Relaxed structures: R-3m PdCoO2(01-12) on Imma BaAg2(011)

5 cells of PdCoO2(01-12) on 3 of BaAg2(011), with [01-1-1] along [11-1]; the film is strained by +3.0% and −3.5% in the plane and +0.2% along its normal. The learned potential PET-MAD placed the film on the substrate, for up to three pairs of terminations. DFT then relaxed up to 6 Å on each side of the interface, with the rest of the substrate held and the rest of the film rigid, and the same atoms of each slab alone.

The interface (24 Ag, 12 Ba, 25 Co, 50 O and 25 Pd atoms), relaxed in r2SCAN+rVV10:
136
Lattice="2.4748 5.7813 0 -12.3739 5.7813 0 0 0 35.84" pbc="T T F"
Ba 0.002 2.184 7.104
Ba -7.422 7.965 7.104
Ba -2.473 7.965 7.104
Ag -9.895 5.672 7.54
Ag -4.946 5.672 7.54
Ag 0.004 5.672 7.54
Ag -7.42 4.563 8.156
Ag -2.47 4.563 8.156
Ag -9.895 10.345 8.156
Ag -2.471 2.035 9.464
Ag -9.896 7.817 9.464
Ag -4.946 7.817 9.464
Ag 0.003 0.983 10.443
Ag -7.421 6.764 10.443
Ag -2.472 6.764 10.443
Ba -4.952 4.423 10.562
Ba -0.002 4.423 10.562
Ba -7.427 10.204 10.562
Ba -2.516 1.868 12.838
Ba -4.959 7.651 12.874
Ag -9.867 11.147 12.903
Ag -2.467 5.31 12.966
Ag -7.533 5.391 13
Ba -9.879 7.808 13.112
Ag -5.038 4.251 13.858
Ag 0.068 4.494 14.144
Ag -7.527 10.034 14.095
Ag -2.601 7.327 15.113
Ag -7.136 7.319 15.2
Ba -2.708 3.727 16.091
Ba -11.915 6.672 16.224
Ba -7.396 4.217 16.314
Ag -0.548 6.145 16.476
Ag 1.222 4.023 16.627
Ag -4.801 6.593 16.602
Ag -8.469 9.093 16.7
O -0.805 2.183 18.213
O -5.759 4.442 18.308
O -8.241 5.615 18.302
O -10.698 6.755 18.332
O -3.284 3.312 18.383
Co 0.922 2.633 18.845
Pd 0.92 6.136 18.84
Co -1.54 3.768 18.911
Co -4.065 4.926 18.887
Co -6.526 6.069 18.869
Co -8.997 7.212 18.867
Pd -1.567 7.274 18.855
Pd -4.031 8.403 18.891
Pd -6.536 9.574 18.889
Pd -8.992 10.725 18.902
O 0.188 4.293 19.39
O -2.308 5.443 19.373
O -4.792 6.589 19.396
O -7.259 7.738 19.371
O -9.728 8.893 19.398
O 0.703 2.196 20.714
O -1.764 3.361 20.73
O -4.236 4.514 20.729
O -6.718 5.666 20.711
O -9.187 6.824 20.703
Pd -0.033 0.399 21.227
Pd -2.502 1.555 21.22
Pd -4.974 2.71 21.233
Pd -7.456 3.863 21.224
Co -0.026 3.861 21.224
Pd -9.93 5.026 21.235
Co -2.505 5.024 21.223
Co -4.985 6.172 21.226
Co -7.457 7.329 21.215
Co -9.933 8.481 21.221
O 1.704 4.363 21.738
O -0.768 5.526 21.737
O -3.248 6.681 21.739
O -5.724 7.834 21.738
O -8.197 8.99 21.739
O -0.231 3.44 23.059
O -2.704 4.598 23.058
O -5.181 5.753 23.062
O -7.655 6.909 23.055
O -10.13 8.064 23.061
Pd -0.972 1.635 23.572
Pd -3.447 2.791 23.572
Pd -5.922 3.948 23.572
Co 1.504 3.945 23.572
Pd -8.397 5.104 23.572
Co -0.971 5.102 23.572
Pd -10.871 6.26 23.572
Co -3.446 6.258 23.572
Co -5.92 7.414 23.572
Co -8.395 8.57 23.572
O 0.761 5.603 24.095
O -1.714 6.76 24.095
O -4.188 7.916 24.095
O -6.663 9.072 24.095
O -9.138 10.228 24.095
O 1.308 3.531 25.406
O -1.167 4.687 25.406
O -3.642 5.843 25.406
O -6.117 7 25.406
O -8.591 8.156 25.406
Pd 0.57 1.726 25.901
Pd -1.905 2.882 25.901
Pd -4.38 4.038 25.901
Pd -6.855 5.195 25.901
Co 0.566 5.187 25.935
Co -1.908 6.343 25.935
Pd -9.329 6.351 25.901
Co -4.383 7.5 25.935
Co -6.858 8.656 25.935
Co -9.333 9.812 25.935
O 2.302 5.693 26.422
O -0.173 6.849 26.422
O -2.648 8.006 26.422
O -5.123 9.162 26.422
O -7.598 10.318 26.422
O 0.39 4.811 27.812
O -2.085 5.968 27.812
O -4.56 7.124 27.812
O -7.035 8.28 27.812
O -9.509 9.436 27.812
Pd -0.368 2.946 28.217
Pd -2.843 4.103 28.217
Pd -5.317 5.259 28.217
Co 2.16 5.396 28.229
Pd -7.792 6.415 28.217
Co -0.315 6.552 28.229
Pd -10.267 7.572 28.217
Co -2.789 7.709 28.229
Co -5.264 8.865 28.229
Co -7.739 10.021 28.229
O -1.098 1.178 28.757
O -3.572 2.335 28.757
O -6.047 3.491 28.757
O -8.522 4.647 28.757
O -10.997 5.803 28.757

The strained slab of R-3m PdCoO2(01-12) alone (25 Co, 50 O and 25 Pd atoms), relaxed in r2SCAN+rVV10:
100
Lattice="2.4748 5.7813 0 -12.3739 5.7813 0 0 0 24" pbc="T T F"
O -0.83 2.127 6.833
O -3.305 3.284 6.833
O -5.78 4.44 6.833
O -8.254 5.596 6.833
O -10.729 6.753 6.833
Co 0.865 2.543 7.351
Co -1.61 3.699 7.351
Co -4.085 4.856 7.351
Co -6.56 6.012 7.351
Pd 0.911 6.147 7.364
Co -9.034 7.168 7.351
Pd -1.564 7.303 7.364
Pd -4.039 8.459 7.364
Pd -6.514 9.616 7.364
Pd -8.988 10.772 7.364
O 0.158 4.28 7.786
O -2.317 5.436 7.786
O -4.792 6.593 7.786
O -7.266 7.749 7.786
O -9.741 8.905 7.786
O 0.716 2.232 9.16
O -1.759 3.388 9.16
O -4.234 4.544 9.16
O -6.709 5.701 9.16
O -9.184 6.857 9.16
Co -0.023 3.897 9.64
Co -2.498 5.054 9.64
Co -4.973 6.21 9.64
Co -7.447 7.366 9.64
Co -9.922 8.522 9.64
Pd -0.027 0.424 9.667
Pd -2.502 1.581 9.667
Pd -4.977 2.737 9.667
Pd -7.451 3.893 9.667
Pd -9.926 5.049 9.667
O 1.71 4.402 10.162
O -0.764 5.558 10.162
O -3.239 6.714 10.162
O -5.714 7.871 10.162
O -8.189 9.027 10.162
O -0.22 3.482 11.487
O -2.694 4.638 11.487
O -5.169 5.795 11.487
O -7.644 6.951 11.487
O -10.118 8.107 11.487
Pd -0.961 1.676 11.999
Pd -3.436 2.833 11.999
Pd -5.911 3.989 11.999
Co 1.515 3.987 12
Pd -8.385 5.145 11.999
Co -0.96 5.143 12
Pd -10.86 6.301 11.999
Co -3.434 6.299 12
Co -5.909 7.456 12
Co -8.384 8.612 12
O 0.772 5.645 12.522
O -1.702 6.801 12.522
O -4.177 7.957 12.522
O -6.652 9.113 12.522
O -9.127 10.27 12.522
O 1.319 3.572 13.834
O -1.156 4.729 13.834
O -3.63 5.885 13.834
O -6.105 7.041 13.834
O -8.58 8.197 13.834
Pd 0.581 1.767 14.329
Pd -1.894 2.924 14.329
Pd -4.369 4.08 14.329
Pd -6.843 5.236 14.329
Pd -9.318 6.392 14.329
Co 0.578 5.229 14.362
Co -1.897 6.385 14.362
Co -4.372 7.541 14.362
Co -6.847 8.697 14.362
Co -9.322 9.854 14.362
O 2.313 5.735 14.85
O -0.162 6.891 14.85
O -2.637 8.047 14.85
O -5.112 9.203 14.85
O -7.586 10.36 14.85
O 0.401 4.853 16.239
O -2.074 6.009 16.239
O -4.549 7.165 16.239
O -7.023 8.321 16.239
O -9.498 9.478 16.239
Pd -0.357 2.988 16.645
Pd -2.832 4.144 16.645
Pd -5.306 5.3 16.645
Pd -7.781 6.457 16.645
Pd -10.256 7.613 16.645
Co 2.171 5.437 16.657
Co -0.303 6.594 16.657
Co -2.778 7.75 16.657
Co -5.253 8.906 16.657
Co -7.728 10.062 16.657
O -1.086 1.22 17.184
O -3.561 2.376 17.184
O -6.036 3.532 17.184
O -8.511 4.689 17.184
O -10.986 5.845 17.184
